Relaxed crystal structures

Cs2AgAuCl6 (I4/mmm), relaxed in PBE:
{"group": "I4/mmm", "cell": {"a": 7.463, "c": 11.525}, "sites": [["Cs", "4d", 0, 0.5, 0.25], ["Ag", "2a", 0, 0, 0], ["Au", "2b", 0, 0, 0.5], ["Cl", "4e", 0, 0, 0.207], ["Cl", "8h", 0.2773, 0.2773, 0]]}

Cs2CaPdCl6 (I4/mmm), relaxed in PBE:
{"group": "I4/mmm", "cell": {"a": 7.219, "c": 12.404}, "sites": [["Cs", "4d", 0, 0.5, 0.25], ["Ca", "2a", 0, 0, 0], ["Pd", "2b", 0, 0, 0.5], ["Cl", "4e", 0, 0, 0.2135], ["Cl", "8h", 0.2722, 0.2722, 0]]}

Cs2CaOsO6 (Fm-3m), relaxed in PBE:
{"group": "Fm-3m", "cell": {"a": 8.657}, "sites": [["Cs", "8c", 0.25, 0.25, 0.25], ["Ca", "4a", 0, 0, 0], ["Os", "4b", 0.5, 0.5, 0.5], ["O", "24e", 0.2832, 0, 0]]}

Cs2YIO6 (Fm-3m), relaxed in PBE:
{"group": "Fm-3m", "cell": {"a": 8.586}, "sites": [["Cs", "8c", 0.25, 0.25, 0.25], ["Y", "4a", 0, 0, 0], ["I", "4b", 0.5, 0.5, 0.5], ["O", "24e", 0.2741, 0, 0]]}

Cs2SrOsO6 (Fm-3m), relaxed in PBE:
{"group": "Fm-3m", "cell": {"a": 8.857}, "sites": [["Cs", "8c", 0.25, 0.25, 0.25], ["Sr", "4a", 0, 0, 0], ["Os", "4b", 0.5, 0.5, 0.5], ["O", "24e", 0.2885, 0, 0]]}

Cs2AgScCl6 (Fm-3m), relaxed in PBE:
{"group": "Fm-3m", "cell": {"a": 10.599}, "sites": [["Cs", "8c", 0.25, 0.25, 0.25], ["Ag", "4a", 0, 0, 0], ["Sc", "4b", 0.5, 0.5, 0.5], ["Cl", "24e", 0.263, 0, 0]]}

Cs2LaReO6 (Fm-3m), relaxed in PBE:
{"group": "Fm-3m", "cell": {"a": 8.763}, "sites": [["Cs", "8c", 0.25, 0.25, 0.25], ["La", "4a", 0, 0, 0], ["Re", "4b", 0.5, 0.5, 0.5], ["O", "24e", 0.2824, 0, 0]]}

Rb2LaReO6 (Fm-3m), relaxed in PBE:
{"group": "Fm-3m", "cell": {"a": 8.652}, "sites": [["Rb", "8c", 0.25, 0.25, 0.25], ["La", "4a", 0, 0, 0], ["Re", "4b", 0.5, 0.5, 0.5], ["O", "24e", 0.2805, 0, 0]]}

CsSnBr3 (Pm-3m), relaxed in PBE:
{"group": "Pm-3m", "cell": {"a": 5.895}, "sites": [["Cs", "1a", 0, 0, 0], ["Sn", "1b", 0.5, 0.5, 0.5], ["Br", "3c", 0, 0.5, 0.5]]}
